Relaxed structures: Fm-3m HfN(100) on P21 HfZrO4(001) [ferroelectric hafnia (100)]

5 cells of HfN(100) on 2 of HfZrO4(001), with [01-3] along [110]; the film is strained by +0.3% and −0.1% in the plane and +0.2% along its normal. The learned potential PET-MAD placed the film on the substrate, for up to three pairs of terminations. DFT then relaxed up to 6 Å on each side of the interface, with the rest of the substrate held and the rest of the film rigid, and the same atoms of each slab alone.

The strained slab of Fm-3m HfN(100) alone (30 Hf and 30 N atoms), relaxed in r2SCAN+rVV10:
60
Lattice="5.0394 5.0603 0 -5.0394 5.0603 0 0 0 25.6" pbc="T T F"
N -2.104 3.642 7.118
N 0.92 4.654 7.118
N 3.944 5.667 7.118
N -3.111 6.679 7.118
N -0.088 7.691 7.118
Hf -0.088 2.63 7.262
Hf 2.936 3.642 7.262
Hf -4.119 4.654 7.262
Hf -1.096 5.667 7.262
Hf 1.928 6.679 7.262
N -0.088 2.631 9.356
N 2.936 3.643 9.356
N -4.12 4.655 9.356
N -1.096 5.667 9.356
N 1.928 6.679 9.356
Hf -2.104 3.643 9.473
Hf 0.92 4.655 9.473
Hf 3.943 5.667 9.473
Hf -3.112 6.679 9.473
Hf -0.088 7.691 9.473
Hf -0.088 2.631 11.63
Hf 2.935 3.643 11.63
Hf -4.12 4.655 11.63
Hf -1.096 5.667 11.63
Hf 1.927 6.679 11.63
N -2.104 3.643 11.731
N 0.919 4.655 11.731
N 3.943 5.668 11.731
N -3.112 6.68 11.731
N -0.088 7.692 11.731
N -0.089 2.631 13.924
Hf -2.104 3.643 13.924
N 2.935 3.643 13.924
N -4.12 4.655 13.924
Hf 0.919 4.655 13.924
N -1.097 5.668 13.924
Hf 3.943 5.668 13.924
Hf -3.112 6.68 13.924
N 1.927 6.68 13.924
Hf -0.089 7.692 13.924
Hf -0.089 2.631 16.175
N -2.107 3.642 16.196
Hf 2.934 3.643 16.175
Hf -4.121 4.655 16.175
N 0.917 4.654 16.196
Hf -1.097 5.667 16.175
N 3.94 5.666 16.196
N -3.115 6.678 16.196
Hf 1.926 6.679 16.175
N -0.091 7.69 16.196
Hf -2.108 3.643 18.334
Hf 0.916 4.655 18.334
Hf 3.94 5.667 18.334
Hf -3.115 6.679 18.334
Hf -0.092 7.691 18.334
N -0.092 2.63 18.534
N 2.931 3.642 18.534
N -4.124 4.654 18.534
N -1.1 5.666 18.534
N 1.923 6.678 18.534

The interface (46 Hf, 30 N, 64 O and 16 Zr atoms), relaxed in r2SCAN+rVV10:
156
Lattice="5.0394 5.0603 0 -5.0394 5.0603 0 0 0 48" pbc="T T F"
O -0.033 1.251 7.138
O -0.033 6.311 7.138
O -2.488 3.938 7.313
O 2.551 3.938 7.313
Zr -1.22 2.526 8.096
Zr -1.22 7.587 8.096
Zr -3.819 5.111 8.247
Zr 1.22 5.111 8.247
O -2.753 6.674 8.949
O 2.286 6.674 8.949
O -0.081 3.786 9.219
O -0.081 8.847 9.219
O -0.124 1.265 9.743
O -0.124 6.325 9.743
O -2.727 4.186 10.067
O 2.312 4.186 10.067
Hf 1.201 2.529 10.674
Hf 1.201 7.589 10.674
Hf -1.18 5.081 10.991
Hf 3.86 5.081 10.991
O -2.212 6.807 11.568
O 2.828 6.807 11.568
O 0.189 3.791 11.977
O 0.189 8.852 11.977
O 0.182 1.266 12.293
O 0.182 6.327 12.293
O -2.145 4.362 12.78
O 2.894 4.362 12.78
Zr -1.181 2.51 13.31
Zr -1.181 7.57 13.31
Zr -3.864 5.04 13.641
Zr 1.175 5.04 13.641
O -2.9 6.892 14.171
O 2.14 6.892 14.171
O -0.198 3.784 14.714
O -0.198 8.844 14.714
O -0.207 1.252 14.884
O -0.206 6.313 14.884
O -2.866 4.335 15.409
O 2.173 4.335 15.409
Hf 1.164 2.516 15.931
Hf 1.164 7.576 15.931
Hf -1.168 5.046 16.267
Hf 3.871 5.046 16.267
O -2.177 6.865 16.789
O 2.862 6.865 16.789
O 0.202 3.782 17.314
O 0.202 8.843 17.314
O 0.193 1.254 17.484
O 0.193 6.314 17.484
O -2.144 4.362 18.027
O 2.895 4.362 18.027
Zr -1.18 2.51 18.557
Zr -1.18 7.57 18.557
Zr -3.863 5.04 18.887
Zr 1.176 5.04 18.887
O -2.899 6.892 19.418
O 2.141 6.892 19.418
O -0.196 3.784 19.961
O -0.196 8.844 19.961
O -0.205 1.252 20.131
O -0.205 6.313 20.131
O -2.865 4.335 20.656
O 2.174 4.335 20.656
Hf 1.165 2.516 21.178
Hf 1.165 7.576 21.178
Hf -1.167 5.046 21.514
Hf 3.872 5.046 21.514
O -2.176 6.865 22.035
O 2.863 6.865 22.035
O 0.194 8.859 22.501
O 0.199 3.794 22.56
O 0.192 1.264 22.691
O 0.24 6.336 22.755
O 2.912 4.37 23.296
O -2.153 4.316 23.366
Zr -1.133 2.515 23.813
Zr -1.103 7.588 23.821
Zr -3.914 5.077 24.023
Zr 1.201 5.107 24.22
O -2.855 6.803 24.605
O 2.364 6.743 24.935
O 0.213 8.7 25.069
O -0.084 3.781 25.207
O -0.165 1.218 25.341
O -0.362 6.29 25.389
O 2.338 4.246 25.891
Hf 1.44 2.51 26.286
Hf 3.229 6.087 26.749
Hf 0.242 7.817 26.913
Hf -0.992 4.748 26.99
O -2.861 3.541 27.19
O -1.967 6.674 27.31
O -0.281 2.639 27.42
O 4.345 4.561 27.444
O 1.09 5.922 27.378
N -0.933 4.68 29.256
N 0.087 7.682 29.348
N 2.074 3.631 29.441
Hf -2.923 3.67 29.415
Hf 1.107 5.61 29.439
N 3.095 6.626 29.364
Hf 0.079 2.578 29.489
Hf 4.121 4.628 29.497
N -3.951 5.654 29.503
Hf -2.001 6.699 29.455
N 0.052 2.614 31.696
N -2.952 3.618 31.679
Hf 2.08 3.626 31.738
Hf -0.947 4.642 31.655
N 4.12 4.628 31.697
N 1.067 5.664 31.669
Hf 3.091 6.635 31.734
N -1.947 6.661 31.681
Hf 0.076 7.681 31.705
Hf -3.959 5.66 31.754
Hf 0.063 2.609 33.929
Hf -2.965 3.617 33.928
Hf 4.089 4.641 33.931
Hf 1.08 5.652 33.937
Hf -1.94 6.671 33.933
N 2.079 3.624 34.011
N -0.952 4.637 33.966
N -3.962 5.643 34.012
N 3.089 6.678 33.997
N 0.072 7.673 33.983
N 0.063 2.613 36.221
N -2.96 3.625 36.221
Hf 2.079 3.625 36.221
Hf -0.945 4.637 36.221
N 4.095 4.637 36.221
Hf -3.968 5.649 36.221
N 1.071 5.649 36.221
N -1.952 6.661 36.221
Hf 3.087 6.661 36.221
Hf 0.063 7.673 36.221
Hf 0.064 2.612 38.472
Hf -2.96 3.624 38.472
N 2.082 3.624 38.493
N -0.942 4.636 38.493
Hf 4.096 4.636 38.472
N -3.966 5.648 38.493
Hf 1.072 5.648 38.472
Hf -1.952 6.66 38.472
N 3.089 6.66 38.493
N 0.066 7.672 38.493
Hf 2.082 3.624 40.631
Hf -0.941 4.637 40.631
Hf -3.965 5.649 40.631
Hf 3.09 6.661 40.631
Hf 0.066 7.673 40.631
N 0.067 2.612 40.831
N -2.957 3.624 40.831
N 4.099 4.636 40.831
N 1.075 5.648 40.831
N -1.949 6.66 40.831
